Relaxed structures from a DFT study of the intrinsic stacking fault on (111) in a random zinc-blende Cd0.5Mg0.5Te alloy

They can include metastable forms and reference structures, such as a clean host or a free molecule. Learned potentials proposed many of the starting structures, and made any amorphous part.

The alloy (36 Cd, 36 Mg and 72 Te atoms), relaxed in r2SCAN:
144
Lattice="13.8125 -7.9747 0 0 15.9493 0 0 -2.6582 22.5662" pbc="T T T"
Cd 2.307 1.326 0.443
Mg 11.511 -6.645 0.492
Cd 13.806 -2.675 0.486
Mg 4.601 -2.647 0.479
Mg 9.204 -2.65 0.491
Mg 6.903 1.323 0.462
Cd 11.478 1.332 0.457
Mg 4.611 5.312 0.464
Mg 9.201 5.313 0.475
Cd 13.803 5.321 0.455
Cd 2.309 9.322 0.471
Cd 6.922 9.317 0.478
Te 11.506 -6.642 3.296
Te 4.633 -2.666 3.279
Te 9.21 -2.66 3.296
Te 13.782 -2.677 3.327
Te 2.266 1.346 3.283
Te 6.907 1.284 3.263
Te 11.505 1.287 3.295
Te 4.611 5.328 3.26
Te 9.242 5.329 3.274
Te 13.773 5.334 3.294
Te 2.333 9.332 3.308
Te 6.918 9.354 3.321
Mg 9.228 -5.303 4.232
Mg 13.795 -5.322 4.232
Cd 2.306 -1.335 4.218
Mg 6.914 -1.344 4.229
Mg 11.497 -1.346 4.24
Cd 4.608 2.654 4.209
Cd 9.199 2.655 4.232
Cd 13.803 2.658 4.236
Cd 2.298 6.649 4.234
Cd 6.921 6.661 4.228
Mg 11.501 6.668 4.243
Mg 4.615 10.652 4.236
Te 13.806 -5.351 7.032
Te 9.186 -5.333 7.035
Te 6.946 -1.357 7.029
Te 11.51 -1.305 7.042
Te 4.608 2.66 7.045
Te 11.503 6.649 7.046
Te 4.638 10.659 7.033
Te 2.269 -1.318 7.059
Te 9.237 2.634 7.073
Te 13.776 2.64 7.079
Te 2.28 6.672 7.071
Te 6.944 6.668 7.067
Mg 13.791 -7.981 7.987
Mg 6.921 -3.987 7.992
Cd 11.503 -3.987 7.993
Cd 4.622 -0.021 7.97
Mg 9.209 -0.013 7.983
Mg 13.797 -0.002 7.999
Cd 2.291 3.989 7.999
Cd 6.922 3.99 7.995
Mg 11.504 4.006 7.969
Cd 4.614 7.989 8.008
Mg 9.231 7.986 8
Cd 2.299 11.951 7.987
Te 13.77 -7.956 10.784
Te 6.95 -4.015 10.791
Te 11.514 -3.987 10.84
Te 4.606 -0.011 10.806
Te 9.21 -0.046 10.783
Te 2.3 4.029 10.84
Te 6.879 4.009 10.833
Te 11.499 3.988 10.767
Te 0.034 7.951 10.799
Te 9.209 8.02 10.802
Te 2.304 11.922 10.827
Te 4.615 7.983 10.853
Cd 2.288 1.333 11.734
Cd 11.516 1.316 11.734
Cd 13.81 5.321 11.747
Mg 11.503 -6.636 11.762
Cd 4.624 -2.683 11.752
Mg 9.212 -2.671 11.755
Mg 13.802 -2.655 11.753
Cd 6.922 1.324 11.759
Mg 4.598 5.333 11.765
Cd 9.21 5.339 11.763
Mg 2.302 9.285 11.755
Mg 6.911 9.306 11.765
Te 11.478 -6.631 14.565
Te 4.638 -2.683 14.593
Te 9.208 -2.692 14.557
Te 13.779 -2.671 14.557
Te 2.299 1.32 14.574
Te 6.915 1.355 14.6
Te 11.509 1.358 14.575
Te 4.636 5.337 14.57
Te 9.212 5.326 14.61
Te 13.79 5.299 14.588
Te 2.333 9.281 14.556
Te 6.909 9.304 14.573
Cd 13.791 -7.973 15.533
Mg 6.925 -4.004 15.515
Mg 11.503 -3.992 15.508
Cd 4.613 -0.008 15.542
Cd 9.215 -0.02 15.531
Cd 2.306 4.001 15.509
Mg 6.911 4.001 15.507
Mg 11.498 3.993 15.52
Cd 0.003 7.974 15.525
Mg 4.62 7.976 15.506
Mg 9.201 7.981 15.496
Cd 2.306 11.95 15.538
Te 6.903 -3.951 18.317
Te 11.478 -3.976 18.312
Te 2.301 3.963 18.347
Te 6.914 3.977 18.311
Te 11.54 3.968 18.322
Te 4.579 7.997 18.31
Te 9.2 7.974 18.303
Te 0.017 -0.014 18.374
Te 4.578 -0.021 18.383
Te 9.236 -0.027 18.374
Te 0.003 8.009 18.367
Te 2.302 11.964 18.384
Cd 11.504 -6.642 19.292
Mg 4.606 -2.672 19.277
Mg 9.199 -2.674 19.279
Cd 13.801 -2.656 19.271
Mg 2.297 1.329 19.276
Cd 6.909 1.317 19.303
Mg 11.508 1.334 19.267
Cd 4.612 5.329 19.276
Cd 9.222 5.311 19.287
Mg 13.806 5.308 19.265
Mg 2.306 9.311 19.272
Cd 6.9 9.319 19.281
Te 11.469 -6.663 22.132
Te 4.634 -2.677 22.082
Te 9.166 -2.686 22.079
Te 13.807 -2.658 22.106
Te 6.909 1.323 22.149
Te 11.472 1.344 22.066
Te 2.328 1.353 22.075
Te 4.618 5.294 22.111
Te 9.24 5.299 22.126
Te 13.777 5.342 22.065
Te 2.329 9.333 22.073
Te 6.905 9.343 22.121

The alloy (36 Cd, 36 Mg and 72 Te atoms), relaxed in r2SCAN:
144
Lattice="13.8125 -7.9747 0 0 15.9493 0 2.3021 1.3291 22.566" pbc="T T T"
Cd 2.307 1.327 0.443
Cd 13.806 -2.675 0.485
Mg 9.205 -2.649 0.49
Mg 6.904 1.325 0.463
Cd 11.479 1.333 0.457
Mg 4.61 5.312 0.465
Mg 9.2 5.313 0.476
Cd 13.803 5.322 0.455
Cd 2.31 9.323 0.473
Cd 6.921 9.318 0.48
Mg 11.511 9.305 0.492
Mg 4.602 13.303 0.478
Te 9.209 -2.661 3.295
Te 13.782 -2.678 3.326
Te 2.265 1.344 3.283
Te 6.907 1.283 3.263
Te 11.505 1.284 3.294
Te 4.611 5.326 3.261
Te 9.241 5.328 3.275
Te 13.773 5.332 3.294
Te 2.333 9.331 3.31
Te 11.504 9.304 3.297
Te 6.917 9.353 3.323
Te 4.632 13.282 3.279
Mg 13.793 -5.323 4.23
Mg 6.913 -1.345 4.228
Mg 11.497 -1.348 4.239
Cd 4.607 2.652 4.209
Cd 9.199 2.654 4.232
Cd 13.802 2.657 4.236
Cd 2.298 6.648 4.235
Cd 6.919 6.66 4.23
Mg 11.501 6.665 4.244
Mg 9.228 10.646 4.232
Mg 4.614 10.651 4.237
Cd 2.306 14.613 4.218
Te 13.802 -5.349 7.03
Te 6.945 -1.353 7.028
Te 11.512 -1.306 7.042
Te 4.608 2.661 7.044
Te 11.506 6.646 7.047
Te 9.188 10.619 7.035
Te 4.64 10.661 7.035
Te 9.24 2.635 7.073
Te 13.779 2.64 7.079
Te 2.282 6.671 7.072
Te 6.944 6.67 7.069
Te 2.27 14.632 7.058
Cd 11.502 -3.985 8.001
Cd 4.62 -0.018 7.972
Mg 9.211 -0.013 7.981
Mg 13.798 -0.002 7.997
Cd 2.287 3.988 7.997
Cd 6.924 3.989 7.991
Mg 11.507 4.004 7.975
Cd 4.614 7.991 8.011
Mg 9.234 7.988 7.995
Mg 13.792 7.971 7.984
Cd 2.3 11.952 7.988
Mg 6.924 11.966 7.992
Te 11.512 -3.987 10.849
Te 4.602 -0.009 10.809
Te 9.212 -0.049 10.779
Te 13.846 -0.027 10.795
Te 2.293 4.023 10.837
Te 6.88 4.004 10.829
Te 11.502 3.981 10.775
Te 9.215 8.02 10.796
Te 13.772 7.995 10.779
Te 2.304 11.921 10.828
Te 6.952 11.938 10.791
Te 4.614 7.984 10.858
Cd 2.287 1.332 11.749
Cd 11.517 1.311 11.742
Mg 4.596 5.327 11.744
Cd 13.81 5.322 11.745
Mg 9.212 -2.67 11.767
Mg 13.802 -2.657 11.761
Cd 6.922 1.323 11.755
Cd 9.209 5.336 11.753
Mg 2.3 9.284 11.758
Mg 6.915 9.306 11.754
Mg 11.505 9.311 11.766
Cd 4.625 13.267 11.751
Te 4.601 5.31 14.543
Te 9.211 -2.66 14.573
Te 13.777 -2.644 14.566
Te 2.277 1.308 14.592
Te 6.939 1.31 14.595
Te 11.51 1.296 14.586
Te 9.213 5.349 14.595
Te 13.811 5.348 14.585
Te 2.27 9.288 14.56
Te 6.941 9.322 14.559
Te 11.513 9.309 14.572
Te 4.641 13.268 14.592
Mg 11.503 -3.991 15.49
Cd 4.608 -0.003 15.544
Mg 9.22 -0.02 15.517
Mg 13.809 -0.01 15.514
Cd 2.285 3.992 15.526
Cd 6.908 3.988 15.538
Cd 11.513 3.975 15.532
Cd 4.612 7.984 15.503
Mg 9.219 7.993 15.503
Mg 13.792 7.984 15.523
Cd 2.304 11.957 15.528
Mg 6.931 11.955 15.512
Te 11.502 -3.99 18.298
Te 9.204 0.035 18.319
Te 13.781 0.011 18.316
Te 4.604 7.95 18.341
Te 9.216 7.967 18.308
Te 13.84 7.958 18.324
Te 6.882 11.983 18.315
Te 4.604 0.005 18.39
Te 2.321 3.975 18.368
Te 6.879 3.969 18.379
Te 11.535 3.963 18.376
Te 2.303 11.996 18.37
Cd 13.806 -2.657 19.289
Cd 9.205 -2.645 19.282
Mg 2.295 1.325 19.264
Mg 6.909 1.319 19.279
Mg 11.5 1.314 19.278
Mg 4.599 5.317 19.275
Cd 9.209 5.307 19.302
Mg 13.808 5.324 19.267
Cd 2.294 9.305 19.271
Cd 6.914 9.314 19.278
Cd 11.522 9.299 19.29
Mg 4.607 13.298 19.272
Te 13.772 -2.676 22.13
Te 9.208 -2.618 22.121
Te 6.937 1.313 22.083
Te 11.468 1.302 22.078
Te 2.267 1.356 22.065
Te 4.63 5.341 22.073
Te 9.21 5.312 22.148
Te 13.774 5.334 22.067
Te 2.298 9.305 22.107
Te 6.92 9.281 22.112
Te 11.541 9.288 22.128
Te 4.632 13.321 22.073

The alloy (36 Cd, 36 Mg and 72 Te atoms), relaxed in r2SCAN:
144
Lattice="13.8125 -7.9747 0 0 15.9493 0 -2.3021 1.3291 22.5659" pbc="T T T"
Cd 2.305 1.327 0.444
Mg 11.509 -6.645 0.494
Mg 4.602 -2.645 0.478
Mg 9.205 -2.648 0.489
Mg 6.903 1.325 0.462
Cd 11.478 1.333 0.457
Cd -0.006 5.3 0.486
Mg 4.609 5.312 0.465
Mg 9.199 5.313 0.476
Cd 2.31 9.324 0.472
Cd 6.921 9.319 0.479
Cd -0.011 13.297 0.455
Te 4.634 -2.668 3.278
Te 9.212 -2.66 3.294
Te 2.266 1.344 3.283
Te 6.909 1.282 3.262
Te 11.507 1.285 3.294
Te -0.029 5.296 3.327
Te 4.611 5.326 3.26
Te 9.243 5.328 3.275
Te 2.335 9.331 3.31
Te 11.505 9.305 3.298
Te 6.919 9.352 3.322
Te -0.039 13.307 3.294
Mg 9.228 -5.302 4.231
Mg 6.915 -1.346 4.228
Mg 11.499 -1.347 4.24
Mg -0.018 2.651 4.232
Cd 4.609 2.651 4.207
Cd 9.2 2.654 4.232
Cd 2.299 6.648 4.236
Cd 6.92 6.659 4.229
Mg 11.502 6.666 4.244
Cd -0.009 10.632 4.236
Mg 4.616 10.65 4.236
Cd 2.307 14.612 4.217
Te 6.945 -1.356 7.028
Te 11.512 -1.303 7.043
Te -0.011 2.625 7.032
Te 4.608 2.657 7.043
Te 11.504 6.649 7.047
Te 9.183 10.621 7.035
Te 4.639 10.659 7.034
Te 9.237 2.636 7.073
Te 2.279 6.672 7.073
Te 6.941 6.667 7.067
Te -0.035 10.617 7.079
Te 2.268 14.631 7.057
Mg 6.918 -3.984 7.999
Cd 11.499 -3.985 7.995
Cd 4.62 -0.023 7.971
Mg 9.208 -0.011 7.978
Cd 2.29 3.986 7.994
Cd 6.92 3.988 7.996
Mg 11.506 4.006 7.973
Mg -0.015 7.976 8.002
Cd 4.612 7.989 8.01
Mg 9.229 7.988 7.991
Cd 2.301 11.952 7.987
Mg -0.02 15.944 7.987
Te 11.51 -3.987 10.843
Te 4.604 -0.014 10.808
Te 9.211 -0.047 10.776
Te 2.302 4.022 10.834
Te 6.878 4.003 10.834
Te 11.503 3.985 10.772
Te 0.036 7.954 10.802
Te 9.21 8.023 10.79
Te 2.309 11.919 10.826
Te 6.946 11.936 10.8
Te -0.036 15.968 10.784
Te 4.616 7.98 10.857
Cd 2.289 1.333 11.748
Cd 11.515 1.315 11.739
Mg -0.009 5.315 11.737
Cd 9.209 5.34 11.747
Cd 0 13.296 11.746
Mg 11.505 -6.639 11.753
Mg 9.212 -2.67 11.758
Cd 6.923 1.321 11.759
Mg 4.597 5.326 11.762
Mg 2.306 9.283 11.765
Mg 6.913 9.303 11.763
Cd 4.623 13.267 11.77
Te -0.003 5.31 14.538
Te 9.176 -2.646 14.562
Te 2.328 1.309 14.59
Te 6.91 1.298 14.6
Te 11.481 1.317 14.582
Te 4.606 5.346 14.565
Te 9.208 5.352 14.587
Te 2.335 9.317 14.568
Te 6.911 9.307 14.571
Te 11.486 9.285 14.554
Te 0.033 13.276 14.585
Te 4.612 13.285 14.618
Cd 11.496 -3.987 15.518
Mg 4.612 -0.012 15.519
Mg 9.205 -0.014 15.518
Cd 2.306 3.987 15.535
Cd 6.903 3.983 15.53
Cd 11.513 3.992 15.531
Cd 0.009 7.978 15.508
Mg 4.617 7.983 15.5
Mg 9.198 7.992 15.517
Mg 2.318 11.952 15.512
Mg 6.909 11.951 15.498
Cd -0.005 15.95 15.544
Te 4.597 0.038 18.322
Te 9.178 0.01 18.32
Te 0 7.948 18.346
Te 4.613 7.966 18.305
Te 9.238 7.96 18.318
Te 2.274 11.983 18.316
Te 6.901 11.958 18.305
Te 11.53 -4.002 18.361
Te -0.003 0.007 18.388
Te 2.276 3.97 18.376
Te 6.93 3.967 18.374
Te 11.511 4.022 18.373
Cd 9.206 -2.659 19.291
Cd 4.599 -2.644 19.279
Mg 2.302 1.321 19.278
Mg 6.896 1.317 19.276
Cd 11.503 1.33 19.274
Mg -0.006 5.314 19.274
Cd 4.605 5.309 19.302
Mg 9.203 5.326 19.265
Cd 2.312 9.313 19.277
Cd 6.92 9.297 19.289
Mg 11.501 9.3 19.265
Mg 0.001 13.3 19.274
Te 11.473 -6.618 22.065
Te 9.168 -2.676 22.131
Te 4.603 -2.618 22.119
Te 2.331 1.314 22.082
Te 6.864 1.303 22.077
Te 11.506 1.33 22.109
Te 0.025 5.34 22.072
Te 4.605 5.312 22.148
Te 9.169 5.334 22.065
Te 2.316 9.281 22.111
Te 6.937 9.287 22.127
Te 0.027 13.323 22.075

The alloy (36 Cd, 36 Mg and 72 Te atoms), relaxed in r2SCAN:
144
Lattice="13.8125 -7.9747 0 0 15.9493 0 2.3021 1.3291 22.567" pbc="T T T"
Mg 6.904 1.324 0.45
Cd 13.808 -2.673 0.484
Mg 9.206 -2.649 0.485
Cd 2.304 1.328 0.452
Cd 11.486 1.331 0.465
Mg 4.61 5.312 0.456
Mg 9.2 5.311 0.468
Cd 13.803 5.321 0.459
Cd 2.312 9.324 0.477
Cd 6.916 9.317 0.485
Mg 11.509 9.304 0.486
Mg 4.599 13.304 0.47
Te 9.211 -2.661 3.291
Te 13.784 -2.678 3.325
Te 2.266 1.346 3.29
Te 6.908 1.283 3.254
Te 11.508 1.285 3.3
Te 4.612 5.326 3.253
Te 9.242 5.327 3.269
Te 13.774 5.333 3.296
Te 2.335 9.333 3.312
Te 11.504 9.305 3.292
Te 6.917 9.353 3.326
Te 4.633 13.283 3.273
Mg 13.792 -5.323 4.23
Mg 6.914 -1.344 4.222
Mg 11.498 -1.349 4.239
Cd 4.612 2.654 4.206
Cd 9.198 2.655 4.229
Cd 13.805 2.659 4.24
Cd 2.302 6.647 4.231
Cd 6.92 6.658 4.227
Mg 11.499 6.667 4.241
Mg 9.229 10.647 4.23
Mg 4.615 10.655 4.239
Cd 2.308 14.612 4.218
Te 13.801 -5.349 7.03
Te 6.944 -1.357 7.023
Te 11.511 -1.306 7.041
Te 4.609 2.659 7.042
Te 11.502 6.648 7.044
Te 9.184 10.618 7.033
Te 4.637 10.661 7.037
Te 9.237 2.633 7.07
Te 13.777 2.642 7.081
Te 2.281 6.67 7.068
Te 6.941 6.666 7.065
Te 2.268 14.63 7.058
Cd 11.499 -3.987 7.998
Cd 4.621 -0.022 7.968
Mg 9.208 -0.014 7.977
Mg 13.798 -0.002 7.994
Cd 2.289 3.987 7.992
Cd 6.922 3.988 7.995
Mg 11.503 4.006 7.971
Cd 4.613 7.989 8.009
Mg 9.228 7.986 7.993
Mg 13.79 7.97 7.983
Cd 2.299 11.953 7.992
Mg 6.921 11.965 7.995
Te 11.511 -3.986 10.845
Te 9.211 -0.05 10.776
Te 4.606 -0.014 10.804
Te 13.849 -0.024 10.793
Te 2.299 4.024 10.833
Te 6.882 4.004 10.832
Te 11.501 3.987 10.771
Te 9.208 8.02 10.794
Te 13.773 7.996 10.779
Te 2.306 11.923 10.831
Te 6.951 11.935 10.796
Te 4.615 7.982 10.855
Mg 13.804 -2.657 11.74
Cd 2.292 1.331 11.733
Cd 6.924 1.323 11.749
Cd 11.516 1.314 11.724
Mg 4.597 5.327 11.748
Cd 13.812 5.323 11.742
Mg 11.501 9.311 11.75
Mg 9.211 -2.67 11.762
Cd 9.21 5.34 11.755
Mg 2.302 9.283 11.752
Mg 6.912 9.304 11.759
Cd 4.627 13.266 11.756
Te 13.781 -2.638 14.54
Te 4.637 5.332 14.546
Te 11.467 9.287 14.55
Te 9.205 -2.666 14.567
Te 2.301 1.326 14.571
Te 6.911 1.289 14.586
Te 11.51 1.292 14.562
Te 9.209 5.348 14.597
Te 13.782 5.337 14.579
Te 2.332 9.324 14.551
Te 6.912 9.305 14.566
Te 4.641 13.268 14.597
Cd 13.785 -5.313 15.495
Mg 6.922 -1.348 15.522
Mg 11.494 -1.345 15.505
Cd 4.613 2.667 15.529
Cd 9.214 2.663 15.519
Cd 13.813 2.654 15.513
Cd 2.301 6.643 15.502
Mg 6.909 6.661 15.505
Mg 11.502 6.66 15.517
Mg 4.621 10.62 15.508
Mg 9.2 10.637 15.495
Cd 2.313 14.604 15.531
Te 13.838 -5.33 18.335
Te 6.877 -1.31 18.322
Te 11.51 -1.299 18.304
Te 2.325 6.63 18.343
Te 6.885 6.628 18.307
Te 11.531 6.628 18.316
Te 9.217 10.641 18.301
Te 4.606 10.669 18.308
Te 9.206 2.623 18.365
Te 4.608 2.658 18.377
Te 13.781 2.673 18.358
Te 2.302 14.618 18.379
Cd 13.803 -2.656 19.289
Cd 9.203 -2.642 19.284
Mg 2.311 1.326 19.265
Mg 6.9 1.324 19.276
Mg 11.51 1.324 19.28
Mg 4.61 5.311 19.272
Cd 9.207 5.313 19.292
Mg 13.815 5.318 19.268
Cd 2.304 9.312 19.267
Cd 6.907 9.304 19.271
Cd 11.513 9.299 19.292
Mg 4.607 13.298 19.268
Te 13.774 -2.675 22.132
Te 9.207 -2.62 22.125
Te 6.93 1.315 22.083
Te 11.475 1.305 22.083
Te 2.269 1.354 22.069
Te 4.629 5.338 22.073
Te 9.209 5.312 22.139
Te 13.776 5.329 22.071
Te 2.303 9.306 22.106
Te 6.918 9.282 22.108
Te 11.535 9.288 22.133
Te 4.628 13.32 22.072

The alloy (36 Cd, 36 Mg and 72 Te atoms), relaxed in r2SCAN:
144
Lattice="13.8125 -7.9747 0 0 15.9493 0 -2.3021 1.3291 22.5671" pbc="T T T"
Mg 11.512 -6.647 0.486
Mg 9.211 -2.65 0.483
Mg 4.6 -2.646 0.467
Cd 2.303 1.328 0.452
Mg 6.905 1.324 0.453
Cd 11.488 1.331 0.462
Cd -0.004 5.299 0.487
Mg 4.61 5.309 0.457
Mg 9.204 5.312 0.466
Cd 2.311 9.323 0.476
Cd 6.921 9.316 0.486
Cd -0.011 13.297 0.463
Te 4.633 -2.667 3.271
Te 9.213 -2.661 3.29
Te 2.265 1.345 3.289
Te 6.908 1.282 3.256
Te 11.508 1.286 3.298
Te -0.029 5.297 3.326
Te 4.611 5.324 3.254
Te 9.242 5.327 3.267
Te 2.334 9.333 3.312
Te 11.504 9.305 3.292
Te 6.918 9.352 3.327
Te -0.04 13.308 3.3
Mg 9.229 -5.302 4.23
Mg 6.914 -1.346 4.222
Mg 11.497 -1.348 4.239
Mg -0.021 2.652 4.231
Cd 4.611 2.652 4.208
Cd 9.197 2.655 4.228
Cd 2.301 6.647 4.231
Cd 6.92 6.656 4.226
Mg 11.498 6.667 4.242
Cd -0.009 10.633 4.241
Mg 4.615 10.654 4.237
Cd 2.309 14.611 4.218
Te 6.945 -1.357 7.023
Te 11.513 -1.306 7.041
Te -0.01 2.626 7.03
Te 4.61 2.658 7.043
Te 11.502 6.647 7.045
Te 9.186 10.619 7.033
Te 4.638 10.661 7.035
Te 9.237 2.634 7.07
Te 2.282 6.672 7.068
Te 6.943 6.666 7.064
Te -0.034 10.616 7.083
Te 2.269 14.63 7.057
Mg 6.922 -3.984 7.994
Cd 11.501 -3.987 7.998
Cd 4.621 -0.023 7.97
Mg 9.209 -0.014 7.976
Cd 2.291 3.988 7.992
Cd 6.923 3.989 7.995
Mg 11.503 4.004 7.972
Mg -0.014 7.972 7.998
Cd 4.614 7.989 8.006
Mg 9.23 7.987 7.993
Cd 2.3 11.953 7.993
Mg -0.022 15.944 7.98
Te 6.947 -4.012 10.795
Te 11.509 -3.987 10.845
Te 4.601 -0.013 10.806
Te 9.21 -0.05 10.775
Te 2.297 4.028 10.832
Te 6.88 4.007 10.833
Te 11.496 3.984 10.771
Te 0.032 7.95 10.797
Te 9.208 8.022 10.794
Te 2.302 11.925 10.832
Te -0.043 15.972 10.776
Te 4.614 7.982 10.853
Cd 2.285 1.335 11.731
Cd 6.922 1.324 11.744
Cd 11.513 1.313 11.734
Mg -0.012 5.316 11.742
Mg 2.301 9.283 11.749
Cd -0.007 13.3 11.738
Mg 11.502 -6.638 11.755
Mg 9.209 -2.671 11.758
Mg 4.595 5.329 11.75
Cd 9.209 5.343 11.754
Mg 6.91 9.305 11.756
Cd 4.623 13.267 11.759
Te -0.033 5.334 14.541
Te 4.638 5.332 14.55
Te 2.336 9.322 14.546
Te 9.207 -2.668 14.563
Te 2.293 1.333 14.568
Te 6.913 1.289 14.579
Te 11.508 1.294 14.574
Te 9.21 5.356 14.595
Te 6.912 9.305 14.562
Te 11.472 9.288 14.556
Te -0.037 13.315 14.575
Te 4.639 13.268 14.601
Mg 6.924 -1.348 15.513
Mg 11.492 -1.346 15.508
Cd -0.026 2.664 15.522
Cd 4.612 2.665 15.518
Cd 9.209 2.669 15.517
Cd 2.302 6.643 15.501
Mg 6.905 6.664 15.508
Mg 11.503 6.662 15.534
Cd 0.006 10.632 15.504
Mg 4.622 10.62 15.506
Mg 9.198 10.635 15.493
Cd 2.309 14.608 15.518
Te 9.239 -5.331 18.296
Te 6.914 -1.301 18.312
Te 11.533 -1.346 18.308
Te 2.281 6.623 18.341
Te 6.927 6.627 18.309
Te 11.508 6.651 18.339
Te 4.618 10.636 18.309
Te 0.002 10.67 18.345
Te 2.274 -1.311 18.361
Te 4.602 2.623 18.362
Te -0.004 2.656 18.37
Te 9.179 2.677 18.363
Cd 9.21 -2.665 19.284
Cd 4.607 -2.648 19.287
Mg 2.294 1.334 19.277
Mg 6.908 1.324 19.281
Cd 11.506 1.326 19.267
Mg -0.009 5.307 19.27
Cd 4.611 5.309 19.296
Mg 9.217 5.326 19.263
Cd 2.309 9.304 19.279
Cd 6.923 9.298 19.287
Mg 11.511 9.298 19.261
Mg -0.013 13.308 19.272
Te 11.478 -6.622 22.064
Te 9.174 -2.679 22.126
Te 4.607 -2.621 22.129
Te 2.326 1.317 22.084
Te 6.871 1.304 22.083
Te 11.511 1.327 22.106
Te 0.024 5.337 22.072
Te 4.609 5.311 22.143
Te 9.176 5.33 22.066
Te 2.317 9.281 22.117
Te 6.936 9.288 22.128
Te 0.021 13.321 22.076

The alloy (36 Cd, 36 Mg and 72 Te atoms), relaxed in r2SCAN:
144
Lattice="13.8125 -7.9747 0 0 15.9493 0 0 -2.6582 22.5673" pbc="T T T"
Cd 2.305 1.327 0.45
Mg 11.51 -6.645 0.489
Cd 13.806 -2.673 0.483
Mg 4.6 -2.645 0.47
Mg 9.207 -2.648 0.482
Mg 6.905 1.32 0.454
Cd 11.483 1.33 0.468
Mg 4.61 5.309 0.456
Mg 9.201 5.31 0.463
Cd 13.802 5.32 0.46
Cd 2.309 9.324 0.476
Cd 6.919 9.32 0.487
Te 11.505 -6.644 3.295
Te 4.632 -2.667 3.273
Te 9.211 -2.661 3.289
Te 13.783 -2.679 3.323
Te 2.267 1.344 3.288
Te 6.908 1.281 3.257
Te 11.506 1.284 3.302
Te 4.612 5.324 3.253
Te 9.242 5.327 3.265
Te 13.773 5.332 3.298
Te 2.333 9.332 3.312
Te 6.917 9.353 3.327
Mg 9.229 -5.302 4.23
Mg 13.793 -5.323 4.231
Mg 11.497 -1.351 4.238
Cd 2.308 -1.338 4.217
Mg 6.914 -1.346 4.223
Cd 4.611 2.653 4.208
Cd 9.196 2.656 4.23
Cd 13.803 2.657 4.241
Cd 2.301 6.646 4.23
Cd 6.92 6.656 4.225
Mg 11.498 6.666 4.241
Mg 4.614 10.653 4.237
Te 9.186 -5.329 7.034
Te 13.803 -5.348 7.031
Te 6.945 -1.356 7.024
Te 11.512 -1.305 7.04
Te 4.609 2.66 7.044
Te 11.501 6.648 7.044
Te 4.638 10.662 7.035
Te 2.268 -1.317 7.057
Te 9.237 2.636 7.071
Te 13.778 2.643 7.083
Te 2.282 6.672 7.067
Te 6.942 6.667 7.064
Mg 13.789 -7.98 7.981
Mg 6.921 -3.984 7.995
Cd 11.501 -3.985 7.998
Cd 4.621 -0.021 7.969
Mg 9.209 -0.012 7.976
Mg 13.798 -0.002 7.994
Cd 2.29 3.989 7.995
Cd 6.922 3.989 7.997
Mg 11.504 4.006 7.973
Cd 4.614 7.99 8.006
Mg 9.229 7.988 7.992
Cd 2.3 11.955 7.991
Te 13.769 -7.958 10.778
Te 6.95 -4.014 10.795
Te 11.512 -3.987 10.845
Te 9.214 -0.05 10.775
Te 4.605 -0.016 10.805
Te 2.297 4.024 10.836
Te 6.879 4.001 10.835
Te 11.5 3.984 10.773
Te 0.037 7.947 10.793
Te 9.206 8.02 10.792
Te 2.306 11.924 10.829
Te 4.615 7.981 10.852
Mg 11.5 -6.639 11.749
Mg 13.802 -2.658 11.747
Cd 2.287 1.328 11.728
Cd 6.925 1.318 11.749
Cd 11.519 1.312 11.729
Mg 4.596 5.328 11.75
Mg 2.302 9.283 11.745
Cd -0.001 13.295 11.745
Cd 4.627 -2.684 11.759
Mg 9.212 -2.671 11.758
Cd 9.208 5.34 11.752
Mg 6.91 9.305 11.759
Te 11.466 -6.659 14.549
Te 13.78 -2.635 14.549
Te 4.638 5.338 14.549
Te 2.334 9.33 14.542
Te 4.643 -2.681 14.601
Te 9.207 -2.665 14.561
Te 2.296 1.324 14.565
Te 6.916 1.284 14.586
Te 11.515 1.292 14.568
Te 13.784 5.336 14.583
Te 9.208 5.353 14.592
Te 6.91 9.309 14.566
Mg 9.199 -5.311 15.495
Cd 13.786 -5.313 15.5
Mg 6.925 -1.35 15.527
Cd 2.315 -1.344 15.534
Mg 11.491 -1.345 15.517
Cd 4.614 2.665 15.506
Cd 9.214 2.667 15.508
Cd 2.303 6.651 15.5
Mg 6.91 6.666 15.505
Mg 11.503 6.662 15.513
Cd 0.005 10.63 15.522
Mg 4.62 10.622 15.514
Te 9.21 -5.283 18.299
Te 6.905 -1.37 18.33
Te 11.472 -1.315 18.319
Te 0.019 2.645 18.342
Te 4.585 2.64 18.346
Te 11.542 6.634 18.31
Te 2.3 6.684 18.34
Te 6.915 6.656 18.308
Te 4.574 10.651 18.315
Te 2.307 -1.337 18.383
Te 9.231 2.641 18.351
Te 13.811 2.659 18.371
Cd 11.499 -6.647 19.286
Mg 4.607 -2.665 19.274
Mg 9.208 -2.658 19.275
Cd 13.799 -2.649 19.266
Mg 2.299 1.318 19.272
Cd 6.908 1.309 19.295
Mg 11.522 1.319 19.266
Cd 4.607 5.322 19.28
Cd 9.219 5.322 19.293
Mg 2.303 9.323 19.27
Cd 6.903 9.324 19.282
Mg 0.003 13.288 19.267
Te 11.471 -6.664 22.129
Te 4.63 -2.673 22.081
Te 9.173 -2.682 22.078
Te 13.809 -2.655 22.105
Te 2.325 1.35 22.074
Te 6.907 1.318 22.143
Te 11.477 1.338 22.068
Te 4.617 5.296 22.118
Te 9.235 5.303 22.134
Te 13.779 5.34 22.07
Te 2.326 9.334 22.074
Te 6.905 9.344 22.123
